Relaxed surfaces of Mg5VO6 (C2/m)

Miller indices refer to the conventional cell with roughly a = 5.2 Å, b = 9.1 Å, c = 5.2 Å, beta = 109.5°. A slab's termination, or an adsorbate's site, needn't be the most stable one. Unless it was free, the lattice is the bulk crystal's, which may come from another functional.

A (131) slab with OH added as an adsorbate (1 H, 40 Mg, 49 O and 8 V atoms, net moment 1 μB), relaxed in r2SCAN+U with the first 24 atoms held:
98
Lattice="6.6877 0 0 1.3434 16.0482 0 0 0 20.9754" pbc="T T F"
V 6.014 2.005 6.045
O 6.69 6.683 6.01
V 3.345 10.029 6.045
O 4.016 14.708 6.01
Mg 2 0.664 6.102
O 3.968 1.316 6.064
O 1.371 2.692 6.052
Mg 3.339 3.349 6.1
O 5.334 4.058 6.066
Mg 0.667 4.686 6.1
O 2.666 5.355 6.065
Mg 4.672 6.017 6.107
Mg 2.002 7.349 6.105
O 4.032 7.982 6.066
Mg 6.015 8.686 6.102
O 1.296 9.338 6.066
O 5.386 10.716 6.051
Mg 7.357 11.373 6.1
O 2.661 12.082 6.066
Mg 4.684 12.709 6.1
O 6.68 13.379 6.065
Mg 2.003 14.041 6.108
Mg 6.02 15.372 6.105
O 1.357 16.006 6.067
Mg 6.684 0.002 8.18
O 1.983 0.704 8.197
Mg 4.006 1.338 8.175
O 6.008 2.007 8.184
Mg 1.332 2.675 8.175
O 3.345 3.341 8.156
Mg 5.344 4.013 8.177
O 0.678 4.645 8.185
Mg 2.665 5.348 8.178
O 4.642 6.01 8.198
V 6.685 6.688 8.173
O 2.039 7.372 8.186
Mg 4.012 8.025 8.175
O 5.995 8.726 8.192
Mg 1.332 9.36 8.172
O 3.338 10.027 8.18
Mg 5.352 10.699 8.172
O 7.363 11.365 8.153
Mg 2.675 12.035 8.177
O 4.697 12.668 8.188
Mg 6.686 13.372 8.18
O 1.973 14.029 8.203
V 4.012 14.711 8.178
O 6.053 15.395 8.191
O 6.686 0.001 10.298
Mg 2 0.672 10.308
O 4.023 1.305 10.286
Mg 6.008 2.01 10.302
O 1.295 2.666 10.292
V 3.335 3.35 10.302
O 5.373 4.035 10.278
Mg 0.662 4.691 10.294
O 2.647 5.385 10.282
Mg 4.669 6.035 10.285
O 6.679 6.694 10.312
Mg 2.008 7.36 10.299
O 4.013 8.026 10.325
Mg 6.008 8.688 10.302
O 1.345 9.326 10.276
Mg 3.344 10.013 10.281
O 5.323 10.682 10.282
V 7.361 11.362 10.298
O 2.713 12.04 10.279
Mg 4.687 12.699 10.298
O 6.673 13.406 10.292
Mg 2.007 14.04 10.303
O 4.006 14.711 10.325
Mg 6.018 15.379 10.308
O 3.356 9.991 12.349
V 6.68 0.002 12.435
O 2.04 0.699 12.413
Mg 4.006 1.349 12.379
O 5.988 2.057 12.408
Mg 1.325 2.693 12.376
Mg 5.338 4.03 12.363
O 0.649 4.694 12.41
Mg 2.65 5.367 12.384
O 4.661 6.06 12.352
Mg 6.686 6.695 12.369
O 1.978 7.351 12.387
O 6.034 8.702 12.41
Mg 1.34 9.345 12.38
Mg 5.364 10.692 12.366
Mg 2.686 12.022 12.362
O 4.689 12.676 12.414
Mg 6.689 13.361 12.38
O 2.022 13.991 12.41
Mg 4.012 14.701 12.381
O 5.98 15.357 12.426
O 3.334 3.375 12.468
O 7.374 11.351 12.466
V 4.002 8.022 12.589
O 3.933 8 14.443
H 4.753 8.264 14.872

A (131) slab with O added as an adsorbate (40 Mg, 49 O and 8 V atoms, net moment 2 μB), relaxed in r2SCAN+U with the first 24 atoms held:
97
Lattice="6.6877 0 0 1.3434 16.0482 0 0 0 20.9754" pbc="T T F"
V 6.014 2.005 6.045
O 6.69 6.683 6.01
V 3.345 10.029 6.045
O 4.016 14.708 6.01
Mg 2 0.664 6.102
O 3.968 1.316 6.064
O 1.371 2.692 6.052
Mg 3.339 3.349 6.1
O 5.334 4.058 6.066
Mg 0.667 4.686 6.1
O 2.666 5.355 6.065
Mg 4.672 6.017 6.107
Mg 2.002 7.349 6.105
O 4.032 7.982 6.066
Mg 6.015 8.686 6.102
O 1.296 9.338 6.066
O 5.386 10.716 6.051
Mg 7.357 11.373 6.1
O 2.661 12.082 6.066
Mg 4.684 12.709 6.1
O 6.68 13.379 6.065
Mg 2.003 14.041 6.108
Mg 6.02 15.372 6.105
O 1.357 16.006 6.067
Mg 6.684 0.001 8.182
O 1.982 0.705 8.199
Mg 4.007 1.339 8.176
O 6.008 2.009 8.188
Mg 1.332 2.677 8.176
O 3.345 3.34 8.158
Mg 5.343 4.018 8.179
O 0.679 4.645 8.188
Mg 2.668 5.35 8.177
O 4.645 6.002 8.193
V 6.685 6.688 8.174
O 2.034 7.37 8.179
Mg 4.012 8.025 8.167
O 6.002 8.729 8.184
Mg 1.332 9.36 8.171
O 3.334 10.033 8.176
Mg 5.35 10.697 8.17
O 7.362 11.367 8.156
Mg 2.675 12.031 8.179
O 4.696 12.669 8.191
Mg 6.685 13.371 8.181
O 1.973 14.028 8.207
V 4.012 14.711 8.18
O 6.053 15.395 8.193
O 6.686 0.001 10.302
Mg 1.999 0.672 10.31
O 4.024 1.306 10.289
Mg 6.009 2.012 10.304
O 1.295 2.669 10.297
V 3.337 3.353 10.302
O 5.373 4.044 10.289
Mg 0.662 4.696 10.293
O 2.649 5.387 10.287
Mg 4.663 6.059 10.29
O 6.691 6.695 10.324
Mg 2.033 7.37 10.289
O 4.013 8.025 10.251
Mg 5.986 8.678 10.289
O 1.339 9.323 10.285
Mg 3.353 9.989 10.289
O 5.32 10.682 10.286
V 7.358 11.358 10.298
O 2.712 12.031 10.289
Mg 4.684 12.695 10.298
O 6.672 13.404 10.296
Mg 2.006 14.037 10.305
O 4.005 14.709 10.328
Mg 6.017 15.378 10.309
V 6.679 0.001 12.438
O 2.04 0.699 12.415
Mg 4.007 1.347 12.381
O 5.991 2.06 12.412
Mg 1.327 2.693 12.378
Mg 5.34 4.03 12.37
O 0.655 4.711 12.417
Mg 2.66 5.361 12.375
O 4.653 6.074 12.379
Mg 6.677 6.69 12.37
O 2.044 7.383 12.393
O 5.979 8.672 12.383
Mg 1.339 9.357 12.366
O 3.358 9.973 12.377
Mg 5.354 10.69 12.37
Mg 2.684 12.021 12.37
O 4.686 12.672 12.416
Mg 6.685 13.359 12.382
O 2.018 13.987 12.414
Mg 4.01 14.7 12.383
O 5.979 15.357 12.428
O 3.336 3.377 12.469
O 7.367 11.334 12.468
V 4.008 8.025 12.789
O 4.018 8.028 14.377

A (131) slab with O2H added as an adsorbate (1 H, 40 Mg, 50 O and 8 V atoms, net moment 1 μB), relaxed in r2SCAN+U with the first 24 atoms held:
99
Lattice="6.6877 0 0 1.3434 16.0482 0 0 0 20.9754" pbc="T T F"
V 6.014 2.005 6.045
O 6.69 6.683 6.01
V 3.345 10.029 6.045
O 4.016 14.708 6.01
Mg 2 0.664 6.102
O 3.968 1.316 6.064
O 1.371 2.692 6.052
Mg 3.339 3.349 6.1
O 5.334 4.058 6.066
Mg 0.667 4.686 6.1
O 2.666 5.355 6.065
Mg 4.672 6.017 6.107
Mg 2.002 7.349 6.105
O 4.032 7.982 6.066
Mg 6.015 8.686 6.102
O 1.296 9.338 6.066
O 5.386 10.716 6.051
Mg 7.357 11.373 6.1
O 2.661 12.082 6.066
Mg 4.684 12.709 6.1
O 6.68 13.379 6.065
Mg 2.003 14.041 6.108
Mg 6.02 15.372 6.105
O 1.357 16.006 6.067
Mg 6.684 0.002 8.181
O 1.983 0.704 8.199
Mg 4.007 1.339 8.178
O 6.011 2.005 8.185
Mg 1.335 2.676 8.177
O 3.348 3.34 8.158
Mg 5.349 4.01 8.179
O 0.68 4.644 8.185
Mg 2.667 5.343 8.179
O 4.643 6.01 8.195
V 6.686 6.686 8.169
O 2.041 7.374 8.182
Mg 4.012 8.026 8.171
O 5.993 8.728 8.189
Mg 1.331 9.363 8.169
O 3.336 10.029 8.181
Mg 5.348 10.7 8.171
O 7.36 11.367 8.154
Mg 2.673 12.036 8.178
O 4.694 12.668 8.19
Mg 6.683 13.374 8.181
O 1.972 14.028 8.205
V 4.011 14.712 8.18
O 6.052 15.394 8.192
O 6.686 0 10.3
Mg 2.001 0.674 10.312
O 4.025 1.304 10.29
Mg 6.012 2.01 10.305
O 1.3 2.666 10.297
V 3.339 3.356 10.312
O 5.385 4.027 10.276
Mg 0.681 4.691 10.304
O 2.652 5.384 10.285
Mg 4.665 6.018 10.275
O 6.683 6.693 10.3
Mg 2.006 7.348 10.278
O 4.014 8.036 10.325
Mg 6.005 8.686 10.288
O 1.338 9.332 10.268
Mg 3.339 10.016 10.291
O 5.313 10.682 10.287
V 7.351 11.365 10.297
O 2.707 12.037 10.285
Mg 4.681 12.701 10.3
O 6.668 13.407 10.294
Mg 2.004 14.041 10.306
O 4.003 14.709 10.328
Mg 6.016 15.381 10.31
O 4.692 6.037 12.306
Mg 6.684 6.682 12.345
O 1.994 7.392 12.327
V 6.679 0.003 12.437
O 2.04 0.696 12.417
Mg 4.009 1.35 12.383
O 5.996 2.056 12.411
Mg 1.335 2.697 12.38
Mg 5.345 4.028 12.365
O 0.664 4.704 12.43
O 5.993 8.674 12.392
Mg 1.325 9.36 12.355
O 3.335 9.994 12.394
Mg 5.34 10.684 12.371
Mg 2.676 12.023 12.372
O 4.681 12.676 12.416
Mg 6.679 13.36 12.381
O 2.015 13.986 12.415
Mg 4.008 14.703 12.383
O 5.978 15.356 12.429
O 3.342 3.367 12.48
Mg 2.683 5.377 12.508
V 3.981 7.968 12.547
O 7.353 11.342 12.466
O 3.857 7.669 14.374
O 3.257 6.308 14.593
H 2.602 6.545 15.259

A (131) slab with O2H added as an adsorbate (1 H, 40 Mg, 50 O and 8 V atoms, net moment 1 μB), relaxed in r2SCAN+U with the first 24 atoms held:
99
Lattice="6.6877 0 0 1.3434 16.0482 0 0 0 20.9754" pbc="T T F"
V 6.014 2.005 6.045
O 6.69 6.683 6.01
V 3.345 10.029 6.045
O 4.016 14.708 6.01
Mg 2 0.664 6.102
O 3.968 1.316 6.064
O 1.371 2.692 6.052
Mg 3.339 3.349 6.1
O 5.334 4.058 6.066
Mg 0.667 4.686 6.1
O 2.666 5.355 6.065
Mg 4.672 6.017 6.107
Mg 2.002 7.349 6.105
O 4.032 7.982 6.066
Mg 6.015 8.686 6.102
O 1.296 9.338 6.066
O 5.386 10.716 6.051
Mg 7.357 11.373 6.1
O 2.661 12.082 6.066
Mg 4.684 12.709 6.1
O 6.68 13.379 6.065
Mg 2.003 14.041 6.108
Mg 6.02 15.372 6.105
O 1.357 16.006 6.067
Mg 6.68 0.001 8.175
O 1.98 0.702 8.192
Mg 4.009 1.337 8.17
O 6.011 2.004 8.18
Mg 1.335 2.677 8.17
O 3.348 3.341 8.154
Mg 5.348 4.011 8.177
O 0.681 4.647 8.186
Mg 2.67 5.349 8.179
O 4.645 6.004 8.203
V 6.684 6.688 8.177
O 2.037 7.37 8.19
Mg 4.012 8.026 8.179
O 5.998 8.729 8.197
Mg 1.334 9.362 8.174
O 3.336 10.029 8.183
Mg 5.347 10.701 8.176
O 7.361 11.365 8.154
Mg 2.674 12.035 8.176
O 4.692 12.669 8.185
Mg 6.679 13.371 8.179
O 1.971 14.035 8.2
V 4.015 14.71 8.178
O 6.054 15.397 8.187
O 6.676 0.007 10.331
Mg 2.002 0.657 10.283
O 4.028 1.304 10.274
Mg 6.021 1.992 10.291
O 1.303 2.666 10.273
V 3.344 3.34 10.296
O 5.385 4.014 10.283
Mg 0.67 4.679 10.294
O 2.658 5.383 10.291
Mg 4.679 6.016 10.303
O 6.678 6.686 10.324
Mg 2.002 7.356 10.306
O 4.014 8.024 10.297
Mg 6.015 8.696 10.308
O 1.351 9.327 10.284
Mg 3.337 10.033 10.301
O 5.31 10.689 10.293
V 7.35 11.372 10.299
O 2.703 12.05 10.273
Mg 4.673 12.723 10.305
O 6.656 13.407 10.278
Mg 2.006 14.05 10.282
O 4.014 14.717 10.332
Mg 6.013 15.377 10.306
O 1.999 0.689 12.323
O 1.968 14.039 12.313
Mg 4.023 1.332 12.352
O 6.032 1.981 12.393
Mg 1.344 2.676 12.357
Mg 5.36 4.001 12.37
O 0.676 4.659 12.411
Mg 2.672 5.34 12.377
O 4.693 5.965 12.413
Mg 6.684 6.679 12.379
O 1.964 7.334 12.425
V 4.007 8.026 12.434
O 6.054 8.718 12.413
Mg 1.334 9.371 12.377
O 3.316 10.078 12.408
Mg 5.34 10.713 12.377
Mg 2.665 12.05 12.363
O 4.671 12.719 12.423
Mg 6.668 13.371 12.372
O 6.052 15.396 12.421
O 3.354 3.323 12.466
O 7.347 11.384 12.465
Mg 3.978 14.715 12.493
V 1.389 16.016 12.554
O 1.695 15.877 14.379
O 2.972 15.116 14.59
H 3.381 15.692 15.248

A (131) slab (40 Mg, 48 O and 8 V atoms), relaxed in r2SCAN+U with the first 24 atoms held:
96
Lattice="6.6877 0 0 1.3434 16.0482 0 0 0 20.9754" pbc="T T F"
V 6.014 2.005 6.045
O 6.69 6.683 6.01
V 3.345 10.029 6.045
O 4.016 14.708 6.01
Mg 2 0.664 6.102
O 3.968 1.316 6.064
O 1.371 2.692 6.052
Mg 3.339 3.349 6.1
O 5.334 4.058 6.066
Mg 0.667 4.686 6.1
O 2.666 5.355 6.065
Mg 4.672 6.017 6.107
Mg 2.002 7.349 6.105
O 4.032 7.982 6.066
Mg 6.015 8.686 6.102
O 1.296 9.338 6.066
O 5.386 10.716 6.051
Mg 7.357 11.373 6.1
O 2.661 12.082 6.066
Mg 4.684 12.709 6.1
O 6.68 13.379 6.065
Mg 2.003 14.041 6.108
Mg 6.02 15.372 6.105
O 1.357 16.006 6.067
Mg 6.684 0.001 8.177
O 1.983 0.704 8.194
Mg 4.007 1.337 8.172
O 6.009 2.006 8.182
Mg 1.333 2.675 8.173
O 3.346 3.341 8.156
Mg 5.346 4.012 8.176
O 0.68 4.645 8.188
Mg 2.668 5.348 8.179
O 4.644 6.006 8.2
V 6.683 6.687 8.176
O 2.036 7.371 8.188
Mg 4.012 8.025 8.177
O 5.998 8.728 8.194
Mg 1.335 9.361 8.172
O 3.337 10.03 8.182
Mg 5.349 10.699 8.173
O 7.361 11.365 8.155
Mg 2.673 12.036 8.176
O 4.696 12.669 8.188
Mg 6.684 13.373 8.179
O 1.972 14.03 8.2
V 4.011 14.711 8.176
O 6.052 15.395 8.188
O 6.685 0.001 10.294
Mg 1.999 0.669 10.304
O 4.023 1.303 10.282
Mg 6.01 2.006 10.299
O 1.298 2.66 10.288
V 3.338 3.344 10.3
O 5.378 4.025 10.276
Mg 0.665 4.682 10.297
O 2.654 5.386 10.288
Mg 4.676 6.019 10.3
O 6.676 6.69 10.321
Mg 2.001 7.356 10.303
O 4.013 8.025 10.294
Mg 6.015 8.693 10.303
O 1.352 9.327 10.282
Mg 3.338 10.03 10.298
O 5.313 10.684 10.288
V 7.354 11.368 10.3
O 2.705 12.049 10.276
Mg 4.681 12.707 10.297
O 6.67 13.41 10.288
Mg 2.004 14.043 10.3
O 4.004 14.714 10.321
Mg 6.016 15.38 10.303
V 6.678 0.001 12.432
O 2.038 0.691 12.411
Mg 4.006 1.343 12.374
O 5.991 2.05 12.409
Mg 1.331 2.683 12.371
Mg 5.346 4.014 12.369
O 0.67 4.676 12.411
Mg 2.664 5.345 12.376
O 4.688 5.974 12.411
Mg 6.681 6.681 12.376
O 1.963 7.34 12.424
V 4.006 8.025 12.431
O 6.054 8.716 12.411
Mg 1.334 9.366 12.374
O 3.32 10.074 12.409
Mg 5.346 10.706 12.371
Mg 2.674 12.037 12.369
O 4.685 12.701 12.411
Mg 6.68 13.368 12.376
O 2.016 13.997 12.411
Mg 4.009 14.705 12.376
O 5.979 15.363 12.424
O 3.333 3.348 12.466
O 7.349 11.371 12.466
